Relaxed surfaces of VP2O7 (P-1)

Miller indices refer to the conventional cell with roughly a = 5.1 Å, b = 6.6 Å, c = 8.0 Å, alpha = 69.6°, beta = 87.6°, gamma = 88.2°. A slab's termination, or an adsorbate's site, needn't be the most stable one. Unless it was free, the lattice is the bulk crystal's, which may come from another functional.

A (001) slab (28 O, 8 P and 4 V atoms, net moment 4 μB), relaxed in r2SCAN:
40
Lattice="5.1073 0 0 0.2198 6.6077 0 0 0 29.1916" pbc="T T F"
O 3.912 4.758 7.094
P 4.172 4.189 8.403
O 0.472 3.455 8.536
O 2.724 0.665 8.805
O 0.125 0.867 8.835
V 1.587 2.15 9.009
O 3.147 3.248 9.051
P 4.027 0.291 9.528
O 4.349 5.329 9.571
O 1.43 2.055 10.8
O 3.926 0.711 11.008
O 1.731 4.117 12.087
P 1.454 2.565 12.237
O 0.86 6.357 12.658
O 5.173 2.408 12.824
V 4.121 0.786 12.859
O 2.554 1.919 13.03
P 1.842 5.321 13.127
O 3.28 5.769 13.058
O 1.473 4.721 14.484
O 4.337 0.775 14.707
P 3.969 0.174 16.065
O 2.75 6.335 16.133
O 3.256 3.577 16.162
V 1.69 4.709 16.333
O 0.637 3.088 16.367
O 5.171 5.747 16.534
P 4.356 2.931 16.955
O 4.08 1.379 17.104
O 1.884 4.785 18.184
O 4.381 3.441 18.392
O 1.461 0.167 19.621
P 1.784 5.205 19.663
O 2.664 2.248 20.14
V 4.224 3.346 20.183
O 0.579 4.629 20.357
O 3.087 4.831 20.387
O 0.232 2.041 20.655
P 1.639 1.307 20.788
O 1.899 0.738 22.097

A (011) slab (28 O, 8 P and 4 V atoms, net moment 4 μB), relaxed in r2SCAN:
40
Lattice="5.1073 0 0 -0.1319 8.3828 0 0 0 26.2016" pbc="T T F"
O 1.395 6.045 7.293
O 0.338 1.767 8.505
O 2.961 2.27 8.723
P 1.528 5.811 8.72
O 1.17 4.285 9.107
P 4.171 1.582 9.298
O 2.895 6.017 9.382
O 0.478 6.587 9.607
O 3.951 0.194 9.759
V 1.445 2.704 9.751
O 4.62 2.609 10.608
V 4.102 6.828 10.57
O 1.642 1.048 10.798
O 2.383 3.495 11.296
O 4.406 5.045 11.428
P 3.841 3.672 11.566
O 2.596 7.305 11.681
P 1.467 8.318 11.825
O 0.108 7.688 11.976
O 4.226 3.085 12.972
O 1.893 0.702 13.23
O 0.771 4.482 14.226
P 4.519 3.852 14.377
O 3.39 4.864 14.52
P 2.277 0.116 14.636
O 1.581 7.125 14.774
O 3.735 0.292 14.905
O 4.476 2.739 15.404
O 1.498 1.178 15.594
V 1.884 5.342 15.632
O 2.167 3.593 16.442
V 4.673 1.083 16.45
O 0.401 5.583 16.595
O 3.091 6.153 16.82
P 1.947 2.205 16.904
O 4.817 7.885 17.095
O 3.157 1.517 17.478
P 4.459 6.359 17.482
O 0.673 2.02 17.697
O 4.591 6.125 18.908
